Relaxed point defects in V5Ga2C3 (R-3m)

Each is one defect in a periodic cell, named by the atoms that it adds and removes. Nearby atoms may have rearranged, and its site needn't be the most stable one. Unless it was free, the lattice is the bulk crystal's, which may come from another functional.

One Ga vacancy (C27Ga17V45), relaxed in PBEsol:
89
Lattice="-2.8988 3.3473 15.1255 -7.2471 -4.1841 15.1255 -1.4494 -0.8368 30.251" pbc="T T T"
V 0 0 0.007
V -2.897 -1.672 6.462
V -1.446 0.835 6.476
C -1.452 -0.838 7.56
Ga -2.9 -1.675 10.747
Ga -1.449 0.835 10.748
V -2.898 -0.001 12.849
V -4.346 -2.509 12.851
C -5.798 -3.348 13.907
C -4.347 -0.838 13.91
C -1.452 -0.838 13.91
C -2.899 1.674 13.908
V -5.798 -1.672 15.128
V -2.899 -1.674 15.139
V -4.35 0.836 15.129
C -4.357 -2.516 16.362
C -2.899 0.01 16.362
V -5.789 -3.342 17.391
V -4.351 -0.836 17.412
V -1.449 -0.836 17.411
V -2.9 1.662 17.392
Ga -5.839 -1.756 19.5
Ga -2.898 -1.673 19.502
Ga -4.297 0.914 19.501
V -5.801 -3.349 21.601
V -7.247 -0.841 21.588
V -4.351 -0.835 21.582
V -1.447 -0.835 21.583
V -2.899 1.678 21.601
C -7.247 -2.507 22.686
C -4.358 -2.516 22.667
C -5.797 0 22.677
C -2.899 0.011 22.667
V -7.246 -4.184 23.776
V -5.797 -1.671 23.777
V -2.898 -1.673 23.764
V -4.35 0.836 23.777
Ga -5.799 -3.348 25.873
Ga -7.247 -0.835 25.872
Ga -4.345 -0.84 25.871
Ga -1.454 -0.84 25.871
Ga -2.9 1.675 25.873
V -7.246 -4.184 27.976
V -8.696 -1.673 27.973
V -5.796 -1.673 27.975
V -2.897 -1.673 27.975
V -4.348 0.838 27.974
C -7.247 -2.511 29.033
C -4.349 -2.511 29.033
C -5.798 0.002 29.036
C -2.899 0 29.033
V -8.695 -3.348 30.253
V -5.798 -3.347 30.257
V -7.246 -0.838 30.253
V -4.35 -0.838 30.254
C -7.247 -4.184 31.48
C -8.695 -1.675 31.48
C -5.798 -1.674 31.481
C -2.901 -1.675 31.48
C -4.34 0.832 31.488
V -7.253 -2.509 32.532
V -4.345 -2.509 32.532
V -5.799 -0.003 32.537
V -2.909 0.005 32.517
Ga -8.747 -3.269 34.626
Ga -5.798 -3.347 34.627
Ga -7.339 -0.831 34.626
Ga -4.256 -0.831 34.626
V -7.251 -2.509 36.713
V -5.798 -0.003 36.708
C -7.248 -4.184 37.803
C -8.693 -1.675 37.811
C -5.797 -1.673 37.802
C -4.339 0.831 37.793
V -8.694 -3.348 38.903
V -5.797 -3.347 38.898
V -7.244 -0.838 38.902
V -4.349 -0.838 38.902
Ga -7.246 -2.511 40.998
Ga -5.799 0.004 40.997
V -8.696 -3.348 43.099
V -7.245 -0.836 43.1
C -8.696 -1.673 44.159
V -10.145 -2.509 45.379
C -8.697 -3.345 46.605
C -7.247 -0.837 46.606
V -8.698 -1.679 47.657
Ga -10.104 -2.593 49.752
V -10.145 -2.508 54.028
